Relaxed surfaces of SrIrO3 (Pnma)

Miller indices refer to the conventional cell with roughly a = 5.7 Å, b = 7.9 Å, c = 5.6 Å. A slab's termination, or an adsorbate's site, needn't be the most stable one. Unless it was free, the lattice is the bulk crystal's, which may come from another functional.

A (010) slab with CH3 added as an adsorbate (1 C, 3 H, 16 Ir, 48 O and 16 Sr atoms, net moment 21 μB), relaxed in r2SCAN with the first 40 atoms held:
84
Lattice="5.5806 5.5941 0 -5.5806 5.5941 0 0 0 29.498" pbc="T T F"
O 2.579 2.837 6.398
O -5.369 5.634 6.398
O 0.211 5.634 6.398
O 2.579 8.432 6.398
Sr 0.059 2.605 6.565
Sr -2.849 5.402 6.565
Sr 2.732 5.402 6.565
Sr 0.059 8.199 6.565
O -1.112 3.915 8.153
O -1.678 6.712 8.153
O 3.902 6.712 8.153
O -1.112 9.509 8.153
Ir -2.784 2.8 8.388
Ir -0.007 5.597 8.388
Ir 5.574 5.597 8.388
Ir -2.784 8.394 8.388
O 1.111 1.687 8.609
O -3.901 4.484 8.609
O 1.679 4.484 8.609
O 1.111 7.281 8.609
O -2.371 2.727 10.391
Sr 0.038 3.01 10.391
O -0.419 5.524 10.391
O 5.161 5.524 10.391
Sr -2.828 5.807 10.391
Sr 2.752 5.807 10.391
O -2.371 8.321 10.391
Sr 0.038 8.604 10.391
O 1.16 1.633 12.059
O -3.95 4.43 12.059
O 1.63 4.43 12.059
O 1.16 7.227 12.059
Ir 0 0 12.362
Ir -2.79 2.797 12.362
Ir 2.79 2.797 12.362
Ir 0 5.594 12.362
O -1.16 3.961 12.665
O -1.63 6.758 12.665
O 3.95 6.758 12.665
O -1.16 9.555 12.665
Sr -0.015 2.58 14.328
O 2.461 2.795 14.35
Sr 2.822 5.366 14.33
O -5.188 5.605 14.319
O 0.376 5.681 14.325
O 2.374 8.456 14.316
Sr -2.74 5.398 14.362
Sr -0.055 8.181 14.36
O -1.19 3.977 15.879
O 3.974 6.777 15.868
O -1.124 9.518 16.039
O -1.678 6.717 16.109
Ir -0.004 0.018 16.3
Ir -2.778 2.796 16.291
Ir 2.782 2.816 16.347
Ir -0.001 5.583 16.316
O 1.077 1.732 16.607
O 1.719 4.533 16.561
O -3.912 4.476 16.673
O 1.122 7.268 16.665
O -2.299 2.647 18.079
O -0.384 5.348 18.125
O 5.131 5.565 18.102
O -2.524 8.388 18.25
Sr 0.021 8.626 18.544
Sr 0.075 2.913 18.637
Sr -2.787 5.773 18.562
Sr 2.718 5.775 18.568
O -4.15 4.363 20.27
O 1.438 7.207 20.286
O 1.402 1.53 20.42
O 1.382 4.416 20.403
Ir 0.015 0.188 20.638
Ir -2.748 2.996 20.628
Ir 2.832 2.985 20.6
O 4.245 4.426 20.566
Ir 0.022 5.795 20.62
O -1.313 7.157 20.568
O -1.377 1.615 20.695
O -1.405 4.382 20.68
C 2.694 3.051 22.626
H 1.793 2.513 22.917
H 2.635 4.096 22.925
H -1.999 8.171 23.041

A (010) slab (16 Ir, 48 O and 16 Sr atoms, net moment 19.1 μB), relaxed in r2SCAN with the first 40 atoms held:
80
Lattice="5.5806 5.5941 0 -5.5806 5.5941 0 0 0 29.498" pbc="T T F"
O 2.579 2.837 6.398
O -5.369 5.634 6.398
O 0.211 5.634 6.398
O 2.579 8.432 6.398
Sr 0.059 2.605 6.565
Sr -2.849 5.402 6.565
Sr 2.732 5.402 6.565
Sr 0.059 8.199 6.565
O -1.112 3.915 8.153
O -1.678 6.712 8.153
O 3.902 6.712 8.153
O -1.112 9.509 8.153
Ir -2.784 2.8 8.388
Ir -0.007 5.597 8.388
Ir 5.574 5.597 8.388
Ir -2.784 8.394 8.388
O 1.111 1.687 8.609
O -3.901 4.484 8.609
O 1.679 4.484 8.609
O 1.111 7.281 8.609
O -2.371 2.727 10.391
Sr 0.038 3.01 10.391
O -0.419 5.524 10.391
O 5.161 5.524 10.391
Sr -2.828 5.807 10.391
Sr 2.752 5.807 10.391
O -2.371 8.321 10.391
Sr 0.038 8.604 10.391
O 1.16 1.633 12.059
O -3.95 4.43 12.059
O 1.63 4.43 12.059
O 1.16 7.227 12.059
Ir 0 0 12.362
Ir -2.79 2.797 12.362
Ir 2.79 2.797 12.362
Ir 0 5.594 12.362
O -1.16 3.961 12.665
O -1.63 6.758 12.665
O 3.95 6.758 12.665
O -1.16 9.555 12.665
Sr -0.031 2.582 14.333
O 2.426 2.828 14.329
Sr -2.751 5.382 14.343
Sr 2.831 5.374 14.337
O -5.194 5.626 14.327
O 0.387 5.653 14.327
Sr -0.047 8.173 14.348
O 2.386 8.444 14.324
O -1.18 3.983 15.899
O 3.962 6.782 15.897
O -1.641 6.739 15.986
O -1.146 9.543 15.972
Ir -0.014 0.025 16.311
Ir -2.779 2.812 16.306
Ir 2.792 2.809 16.316
Ir 0.003 5.594 16.315
O 1.081 1.727 16.644
O 1.71 4.515 16.631
O -3.911 4.495 16.687
O 1.125 7.281 16.686
O -2.304 2.685 18.104
O -0.4 5.41 18.128
O 5.109 5.537 18.112
O -2.402 8.279 18.129
Sr -2.8 5.796 18.607
Sr 2.703 5.853 18.627
Sr 0.043 8.661 18.596
Sr 0.064 2.985 18.666
O -4.182 4.468 20.353
O 1.415 7.292 20.359
Ir -0.001 0.301 20.725
O -1.393 1.717 20.745
O 1.399 1.673 20.657
Ir -2.771 3.096 20.699
O -1.431 4.496 20.748
O 1.378 4.499 20.651
O 4.193 4.513 20.706
Ir -0.011 5.899 20.724
O -1.367 7.291 20.71
Ir 2.808 3.103 20.759

A (010) slab with H added as an adsorbate (1 H, 16 Ir, 48 O and 16 Sr atoms, net moment 16.6 μB), relaxed in r2SCAN with the first 40 atoms held:
81
Lattice="5.5806 5.5941 0 -5.5806 5.5941 0 0 0 29.498" pbc="T T F"
O 2.579 2.837 6.398
O -5.369 5.634 6.398
O 0.211 5.634 6.398
O 2.579 8.432 6.398
Sr 0.059 2.605 6.565
Sr -2.849 5.402 6.565
Sr 2.732 5.402 6.565
Sr 0.059 8.199 6.565
O -1.112 3.915 8.153
O -1.678 6.712 8.153
O 3.902 6.712 8.153
O -1.112 9.509 8.153
Ir -2.784 2.8 8.388
Ir -0.007 5.597 8.388
Ir 5.574 5.597 8.388
Ir -2.784 8.394 8.388
O 1.111 1.687 8.609
O -3.901 4.484 8.609
O 1.679 4.484 8.609
O 1.111 7.281 8.609
O -2.371 2.727 10.391
Sr 0.038 3.01 10.391
O -0.419 5.524 10.391
O 5.161 5.524 10.391
Sr -2.828 5.807 10.391
Sr 2.752 5.807 10.391
O -2.371 8.321 10.391
Sr 0.038 8.604 10.391
O 1.16 1.633 12.059
O -3.95 4.43 12.059
O 1.63 4.43 12.059
O 1.16 7.227 12.059
Ir 0 0 12.362
Ir -2.79 2.797 12.362
Ir 2.79 2.797 12.362
Ir 0 5.594 12.362
O -1.16 3.961 12.665
O -1.63 6.758 12.665
O 3.95 6.758 12.665
O -1.16 9.555 12.665
Sr -0.031 2.578 14.329
O 2.448 2.8 14.323
Sr 2.82 5.369 14.315
O -5.195 5.609 14.329
O 0.352 5.662 14.325
Sr -0.046 8.181 14.35
O 2.386 8.452 14.33
Sr -2.743 5.383 14.355
O -1.176 3.967 15.914
O 3.956 6.78 15.865
O -1.119 9.512 16.02
O -1.69 6.691 16.102
Ir -0.025 0.033 16.308
Ir -2.777 2.797 16.316
Ir 2.777 2.813 16.311
Ir 0.009 5.578 16.31
O 1.744 4.544 16.537
O 1.056 1.746 16.633
O -3.927 4.482 16.697
O 1.125 7.267 16.689
O -2.313 2.626 18.124
O -0.293 5.362 18.141
O 5.063 5.59 18.105
O -2.477 8.362 18.152
Sr -2.723 5.825 18.508
Sr 0.01 8.708 18.496
Sr 2.638 5.788 18.563
Sr 0.067 2.928 18.706
O -4.178 4.495 20.088
O 1.441 1.639 20.678
Ir -2.819 3.199 20.749
O -1.452 4.538 20.724
O 1.417 4.513 20.685
O 1.473 7.367 20.686
Ir 0.1 0.255 20.768
Ir 2.859 3.137 20.805
O 4.262 4.568 20.776
Ir 0.023 5.955 20.776
O -1.337 7.353 20.762
O -1.283 1.802 21.253
H -1.079 2.009 22.172
